Relaxed structures: R-3m Ba3As2O8(01-12) on Fm-3m BaO(100)

2 cells of Ba3As2O8(01-12) on 6 of BaO(100), with [01-1-1] along [011]; the film is strained by +1.7% and −0.1% in the plane and −0.4% along its normal. The learned potential PET-MAD placed the film on the substrate, for up to three pairs of terminations. DFT then relaxed up to 6 Å on each side of the interface, with the rest of the substrate held and the rest of the film rigid, and the same atoms of each slab alone.

The interface (16 As, 66 Ba and 106 O atoms), relaxed in r2SCAN+rVV10:
188
Lattice="7.8013 0 0 0 11.702 0 0 0 50.4" pbc="T T F"
Ba -0.001 3.9 6.822
Ba 3.9 3.9 6.822
Ba -0.001 7.8 6.822
Ba 3.9 7.8 6.822
Ba -0.001 11.701 6.822
Ba 3.9 11.701 6.822
O 1.946 1.942 6.96
O 5.846 1.942 6.96
O 1.946 5.843 6.96
O 5.846 5.843 6.96
O 1.946 9.743 6.96
O 5.846 9.743 6.96
O 3.893 0.004 9.494
O 7.794 0.004 9.494
O 3.893 3.905 9.494
O 7.794 3.905 9.494
O 3.893 7.806 9.494
O 7.794 7.806 9.494
Ba 1.953 1.954 9.552
Ba 5.854 1.954 9.552
Ba 1.953 5.855 9.552
Ba 5.854 5.855 9.552
Ba 1.953 9.755 9.552
Ba 5.854 9.755 9.552
Ba 0 0 12.332
Ba 3.901 0 12.332
O 1.95 1.95 12.332
O 5.851 1.95 12.332
Ba 0 3.901 12.332
Ba 3.901 3.901 12.332
O 1.95 5.851 12.332
O 5.851 5.851 12.332
Ba 0 7.801 12.332
Ba 3.901 7.801 12.332
O 1.95 9.752 12.332
O 5.851 9.752 12.332
O 0 0 15.09
O 3.901 0 15.09
Ba 1.95 1.95 15.09
Ba 5.851 1.95 15.09
O 0 3.901 15.09
O 3.901 3.901 15.09
Ba 1.95 5.851 15.09
Ba 5.851 5.851 15.09
O 0 7.801 15.09
O 3.901 7.801 15.09
Ba 1.95 9.752 15.09
Ba 5.851 9.752 15.09
Ba 0 0 17.848
Ba 3.901 0 17.848
O 1.95 1.95 17.848
O 5.851 1.95 17.848
Ba 0 3.901 17.848
Ba 3.901 3.901 17.848
O 1.95 5.851 17.848
O 5.851 5.851 17.848
Ba 0 7.801 17.848
Ba 3.901 7.801 17.848
O 1.95 9.752 17.848
O 5.851 9.752 17.848
Ba 1.883 9.742 20.501
Ba 5.881 1.959 20.63
O 3.985 3.907 20.648
O 7.729 3.905 20.609
Ba 1.876 5.804 20.644
O 3.897 7.8 20.613
O 7.8 7.752 20.63
Ba 5.882 9.721 20.569
O 3.916 0.006 20.693
O 0 0.093 20.663
Ba 1.944 1.986 20.656
Ba 5.902 5.855 20.7
O 1.879 9.806 23.012
O 6.019 9.861 23.08
Ba 3.698 7.821 23.198
Ba 0.065 0.029 23.347
O 1.958 2.068 23.273
Ba 3.963 3.829 23.336
O 2.007 5.786 23.279
Ba 3.889 11.415 23.289
Ba 0.008 8.058 23.627
O 5.831 6.081 23.823
O 5.75 1.742 23.874
Ba 0.31 3.984 23.968
O 4.065 9.061 25.561
O 4.15 3.928 25.98
Ba 5.064 6.556 26.136
O 1.363 8.768 26.136
Ba 4.978 1.31 26.179
O 1.38 3.832 26.508
As 2.835 9.447 26.649
O 2.788 11.144 26.881
As 2.927 3.926 27.148
O 6.39 11.274 27.747
O 6.522 2.529 27.917
O 6.555 5.39 27.918
O 6.398 8.366 27.892
Ba 0.935 1.019 28.053
O 3.201 2.554 28.141
O 3.147 5.337 28.082
Ba 0.938 6.987 28.079
O 3.166 8.654 28.145
As 6.604 9.857 28.664
As 6.711 3.961 28.807
O 0.363 9.92 29.346
O 0.388 3.932 29.62
Ba 4.978 1.079 29.835
Ba 4.937 6.934 29.752
O 5.45 9.938 29.928
O 5.465 3.971 29.971
O 2.229 0.969 30.384
O 2.245 6.892 30.412
Ba 2.723 9.782 30.525
Ba 2.772 3.993 30.582
O 7.319 1.072 30.843
O 7.323 6.949 30.833
As 1.025 1.044 31.588
As 1.025 6.895 31.588
O 4.441 2.409 32.267
O 4.393 5.503 32.286
O 4.441 8.26 32.267
O 4.393 11.354 32.286
Ba 6.706 3.962 32.424
Ba 6.706 9.813 32.424
O 1.222 2.427 32.567
O 1.165 5.521 32.584
O 1.222 8.277 32.567
O 1.165 11.372 32.584
As 4.582 1.037 33.264
As 4.582 6.888 33.264
O 6.088 1.102 34.026
O 6.088 6.953 34.026
Ba 2.843 3.969 34.277
Ba 2.843 9.82 34.277
O 3.379 0.999 34.466
O 3.379 6.85 34.466
O 0.11 4.006 34.876
O 0.11 9.857 34.876
Ba 0.646 1.038 35.068
Ba 0.646 6.889 35.068
O 5.2 3.919 35.327
O 5.2 9.77 35.327
As 6.71 3.969 36.081
As 6.71 9.82 36.081
O 2.277 2.578 36.779
O 2.325 5.335 36.759
O 2.277 8.429 36.779
O 2.325 11.186 36.759
Ba 4.589 1.037 36.916
Ba 4.589 6.888 36.916
O 6.85 2.595 37.077
O 6.907 5.352 37.06
O 6.85 8.447 37.077
O 6.907 11.203 37.06
As 2.466 3.963 37.757
As 2.466 9.814 37.757
O 3.971 3.949 38.508
O 3.971 9.8 38.508
Ba 0.727 1.042 38.843
Ba 0.727 6.894 38.843
O 1.261 3.979 38.957
O 1.261 9.83 38.957
O 5.824 1.033 39.404
O 5.824 6.884 39.404
Ba 6.334 3.965 39.496
Ba 6.334 9.816 39.496
O 3.119 1.038 39.819
O 3.119 6.889 39.819
As 4.615 1.04 40.615
As 4.615 6.891 40.615
Ba 2.513 3.959 41.312
Ba 2.513 9.81 41.312
O 0.163 2.461 41.37
O 0.178 5.478 41.364
O 0.163 8.312 41.37
O 0.178 11.329 41.364
O 4.8 2.497 41.476
O 4.793 5.435 41.482
O 4.8 8.348 41.476
O 4.793 11.286 41.482
As 0.435 1.043 42.348
As 0.435 6.894 42.348
O 2.049 1.061 42.776
O 2.049 6.912 42.776
Ba 6.374 3.985 43.015
Ba 6.374 9.836 43.015
O 7.063 1.023 43.558
O 7.063 6.874 43.558

The strained slab of R-3m Ba3As2O8(01-12) alone (16 As, 24 Ba and 64 O atoms), relaxed in r2SCAN+rVV10:
104
Lattice="7.8013 0 0 0 11.702 0 0 0 32" pbc="T T F"
O 4.208 3.65 7.115
O 4.202 9.46 7.105
Ba 4.887 1.04 7.649
Ba 4.878 6.868 7.648
O 1.478 3.362 7.831
O 1.472 9.22 7.836
As 3.028 3.753 8.311
As 3.03 9.598 8.305
O 3.139 5.297 9.079
O 3.154 11.149 9.056
O 6.443 2.516 9.235
O 6.494 5.422 9.173
O 6.435 8.367 9.236
O 6.491 11.274 9.168
Ba 0.962 1.158 9.4
Ba 0.956 7.021 9.405
O 3.402 2.525 9.488
O 3.396 8.378 9.495
As 6.663 3.983 10.063
As 6.659 9.835 10.06
O 0.377 3.947 10.823
O 0.374 9.801 10.818
Ba 4.983 1.054 11.205
Ba 4.981 6.907 11.203
O 5.475 4.047 11.29
O 5.474 9.903 11.29
O 2.25 1.007 11.739
O 2.251 6.86 11.741
Ba 2.769 3.975 11.837
Ba 2.768 9.824 11.837
O 7.343 1.079 12.19
O 7.343 6.931 12.189
As 1.047 1.044 12.936
As 1.047 6.895 12.936
O 4.463 2.41 13.615
O 4.414 5.504 13.634
O 4.463 8.261 13.615
O 4.414 11.355 13.634
Ba 6.727 3.963 13.772
Ba 6.727 9.814 13.772
O 1.244 2.427 13.915
O 1.186 5.522 13.932
O 1.244 8.278 13.915
O 1.186 11.373 13.932
As 4.603 1.038 14.612
As 4.603 6.889 14.612
O 6.11 1.103 15.374
O 6.11 6.954 15.374
Ba 2.865 3.969 15.625
Ba 2.865 9.82 15.625
O 3.401 1 15.814
O 3.401 6.851 15.814
O 0.131 4.007 16.224
O 0.131 9.858 16.224
Ba 0.668 1.038 16.416
Ba 0.668 6.889 16.416
O 5.221 3.92 16.675
O 5.221 9.771 16.675
As 6.732 3.97 17.429
As 6.732 9.821 17.429
O 2.298 2.578 18.126
O 2.347 5.335 18.107
O 2.298 8.429 18.126
O 2.347 11.186 18.107
Ba 4.611 1.037 18.264
Ba 4.611 6.888 18.264
O 6.871 2.596 18.424
O 6.929 5.353 18.408
O 6.871 8.447 18.424
O 6.929 11.204 18.408
As 2.487 3.963 19.105
As 2.487 9.815 19.105
O 3.993 3.95 19.855
O 3.993 9.801 19.855
Ba 0.748 1.043 20.191
Ba 0.748 6.894 20.191
O 1.283 3.98 20.305
O 1.283 9.831 20.305
O 5.845 1.033 20.752
Ba 6.356 3.966 20.844
O 5.845 6.884 20.752
Ba 6.356 9.817 20.844
O 3.141 1.038 21.167
O 3.141 6.889 21.167
As 4.637 1.04 21.963
As 4.637 6.891 21.963
O 0.184 2.462 22.718
Ba 2.534 3.96 22.66
O 0.199 5.479 22.712
O 0.184 8.313 22.718
Ba 2.534 9.811 22.66
O 0.199 11.33 22.712
O 4.821 2.498 22.824
O 4.815 5.436 22.83
O 4.821 8.349 22.824
O 4.815 11.287 22.83
As 0.457 1.044 23.696
As 0.457 6.895 23.696
O 2.07 1.062 24.123
O 2.07 6.913 24.123
Ba 6.396 3.986 24.363
Ba 6.396 9.837 24.363
O 7.085 1.024 24.906
O 7.085 6.875 24.906
